Relaxed surfaces of InGa3Al3 (I4mm)

Miller indices refer to the conventional cell with roughly a = 3.0 Å, c = 29.6 Å. A slab's termination, or an adsorbate's site, needn't be the most stable one. Unless it was free, the lattice is the bulk crystal's, which may come from another functional.

A (001) slab (3 Al, 3 Ga and 1 In atoms), relaxed in r2SCAN with the first 3 atoms held:
7
Lattice="2.8839 0 0 0 2.8839 0 0 0 27.0732" pbc="T T F"
Al 0 0 11.35
Al 1.442 1.442 13.312
Al 0 0 15.27
Ga 0 0 7.288
Ga 1.442 1.442 9.402
Ga 1.442 1.442 17.2
In 0 0 19.666
